Relaxed structures from a DFT study of Al(N(CH3)2)2 adsorbed on Al-terminated RuAl(100)

They can include metastable forms and reference structures, such as a clean host or a free molecule. Learned potentials proposed many of the starting structures, and made any amorphous part.

A slab (Al49C4H12N2Ru36), relaxed in rev-vdW-DF2 with the first 48 atoms held:
103
Lattice="10.7907 0 0 -4.1503 9.9606 0 0 0 25" pbc="T T F"
Al 0 0 6
Al 4.15 0.83 6
Al 8.3 1.66 6
Al 1.66 2.49 6
Al 5.81 3.32 6
Al -0.83 4.15 6
Al 3.32 4.98 6
Al 7.471 5.81 6
Al 0.83 6.64 6
Al 4.98 7.471 6
Al -1.66 8.3 6
Al 2.49 9.131 6
Ru 2.075 0.415 7.496
Ru 6.225 1.245 7.496
Ru -0.415 2.075 7.496
Ru 3.735 2.905 7.496
Ru 7.886 3.735 7.496
Ru 1.245 4.565 7.496
Ru 5.395 5.395 7.496
Ru -1.245 6.225 7.496
Ru 2.905 7.056 7.496
Ru 7.055 7.886 7.496
Ru 0.415 8.716 7.496
Ru 4.565 9.546 7.496
Al 0 0 8.993
Al 4.15 0.83 8.993
Al 8.3 1.66 8.993
Al 1.66 2.49 8.993
Al 5.81 3.32 8.993
Al -0.83 4.15 8.993
Al 3.32 4.98 8.993
Al 7.471 5.81 8.993
Al 0.83 6.64 8.993
Al 4.98 7.471 8.993
Al -1.66 8.3 8.993
Al 2.49 9.131 8.993
Ru 2.075 0.415 10.489
Ru 6.225 1.245 10.489
Ru -0.415 2.075 10.489
Ru 3.735 2.905 10.489
Ru 7.886 3.735 10.489
Ru 1.245 4.565 10.489
Ru 5.395 5.395 10.489
Ru -1.245 6.225 10.489
Ru 2.905 7.056 10.489
Ru 7.055 7.886 10.489
Ru 0.415 8.716 10.489
Ru 4.565 9.546 10.489
Al 5.002 7.473 11.945
Al 0.005 0.008 11.962
Al 4.143 0.823 11.963
Al 8.305 1.662 11.958
Al 1.656 2.489 11.965
Al 5.814 3.32 11.956
Al -0.838 4.181 12.004
Al 3.302 4.97 11.955
Al 7.505 5.817 11.986
Al 0.799 6.634 12.01
Al -1.652 8.274 12.005
Al 2.472 9.133 11.957
Ru 2.077 0.413 13.536
Ru 6.22 1.242 13.501
Ru -0.419 2.082 13.531
Ru 3.737 2.909 13.517
Ru 7.894 3.728 13.515
Ru 1.215 4.561 13.528
Ru 5.381 5.393 13.497
Ru 2.936 7.061 13.462
Ru 7.067 7.898 13.51
Ru 0.389 8.705 13.536
Ru 4.559 9.54 13.503
Ru -1.224 6.231 13.819
Al 10.771 0.007 14.772
Al 4.159 0.832 14.775
Al 8.285 1.644 14.771
Al 1.667 2.492 14.775
Al 5.82 3.317 14.768
Al 3.3 4.981 14.765
Al 7.394 5.796 14.767
Al 4.997 7.475 14.763
Al 2.479 9.126 14.763
Al 1.056 6.683 14.932
Al -0.856 4.017 14.981
Al -1.732 8.418 14.983
Al -0.901 6.294 16.378
N -0.967 4.467 17.042
N -1.661 7.957 17.041
H 7.704 4.34 17.184
H 7.125 7.259 17.184
H 1.128 4.375 17.351
H 0.238 8.848 17.35
C 8.602 4.002 17.723
C -2.966 7.915 17.723
H 0.234 2.89 17.82
H 8.568 2.896 17.763
C 0.204 3.997 17.81
C -0.759 8.839 17.811
H -3.423 8.924 17.765
H -1.157 9.873 17.824
H 8.56 4.383 18.76
H -2.858 7.547 18.76
H 0.16 4.35 18.857
H -0.662 8.494 18.856

A slab (Al49C4H12N2Ru36), relaxed in rev-vdW-DF2 with the first 48 atoms held:
103
Lattice="10.7907 0 0 -4.1503 9.9606 0 0 0 25" pbc="T T F"
Al 0 0 6
Al 4.15 0.83 6
Al 8.3 1.66 6
Al 1.66 2.49 6
Al 5.81 3.32 6
Al -0.83 4.15 6
Al 3.32 4.98 6
Al 7.471 5.81 6
Al 0.83 6.64 6
Al 4.98 7.471 6
Al -1.66 8.3 6
Al 2.49 9.131 6
Ru 2.075 0.415 7.496
Ru 6.225 1.245 7.496
Ru -0.415 2.075 7.496
Ru 3.735 2.905 7.496
Ru 7.886 3.735 7.496
Ru 1.245 4.565 7.496
Ru 5.395 5.395 7.496
Ru -1.245 6.225 7.496
Ru 2.905 7.056 7.496
Ru 7.055 7.886 7.496
Ru 0.415 8.716 7.496
Ru 4.565 9.546 7.496
Al 0 0 8.993
Al 4.15 0.83 8.993
Al 8.3 1.66 8.993
Al 1.66 2.49 8.993
Al 5.81 3.32 8.993
Al -0.83 4.15 8.993
Al 3.32 4.98 8.993
Al 7.471 5.81 8.993
Al 0.83 6.64 8.993
Al 4.98 7.471 8.993
Al -1.66 8.3 8.993
Al 2.49 9.131 8.993
Ru 2.075 0.415 10.489
Ru 6.225 1.245 10.489
Ru -0.415 2.075 10.489
Ru 3.735 2.905 10.489
Ru 7.886 3.735 10.489
Ru 1.245 4.565 10.489
Ru 5.395 5.395 10.489
Ru -1.245 6.225 10.489
Ru 2.905 7.056 10.489
Ru 7.055 7.886 10.489
Ru 0.415 8.716 10.489
Ru 4.565 9.546 10.489
Al 4.162 0.829 11.949
Al 1.655 2.5 11.948
Al 8.303 1.656 11.96
Al 5.808 3.345 11.971
Al -0.835 4.156 11.962
Al 3.344 4.987 11.971
Al 7.459 5.828 12.01
Al 0.826 6.642 11.96
Al 5.001 7.466 12.01
Al -1.695 8.286 11.988
Al 2.496 9.127 11.963
Al 6.64 9.923 11.987
Ru 2.078 0.42 13.461
Ru 6.221 1.247 13.509
Ru -0.405 2.066 13.511
Ru 3.728 2.895 13.5
Ru 7.89 3.729 13.518
Ru 1.249 4.561 13.509
Ru -1.255 6.239 13.521
Ru 2.899 7.057 13.52
Ru 0.401 8.721 13.513
Ru 4.581 9.541 13.521
Ru 5.415 5.425 13.609
Ru 7.024 7.838 13.753
Al 0.049 0.053 14.845
Al 4.136 0.833 14.782
Al 8.301 1.653 14.764
Al 1.667 2.478 14.782
Al 5.8 3.314 14.765
Al -0.816 4.147 14.757
Al 3.319 4.968 14.766
Al 0.823 6.638 14.764
Al 2.482 9.143 14.758
Al -1.632 8.368 14.852
Al 7.561 5.68 14.982
Al 4.828 7.503 14.984
Al 6.999 7.791 16.608
N 7.685 5.933 16.99
N 5.02 7.71 16.991
H 6.031 4.615 17.247
H 4.455 5.673 17.244
H -1.178 6.841 17.151
H 5.101 9.839 17.153
H -1.202 5.08 17.458
H 3.494 9.127 17.47
C -1.764 6.027 17.601
C 4.586 8.981 17.606
C 6.973 4.883 17.742
C 4.337 6.642 17.744
H 7.596 3.971 17.784
H 3.254 6.859 17.794
H -1.848 6.223 18.686
H 4.805 8.98 18.69
H 6.756 5.198 18.779
H 4.718 6.561 18.778
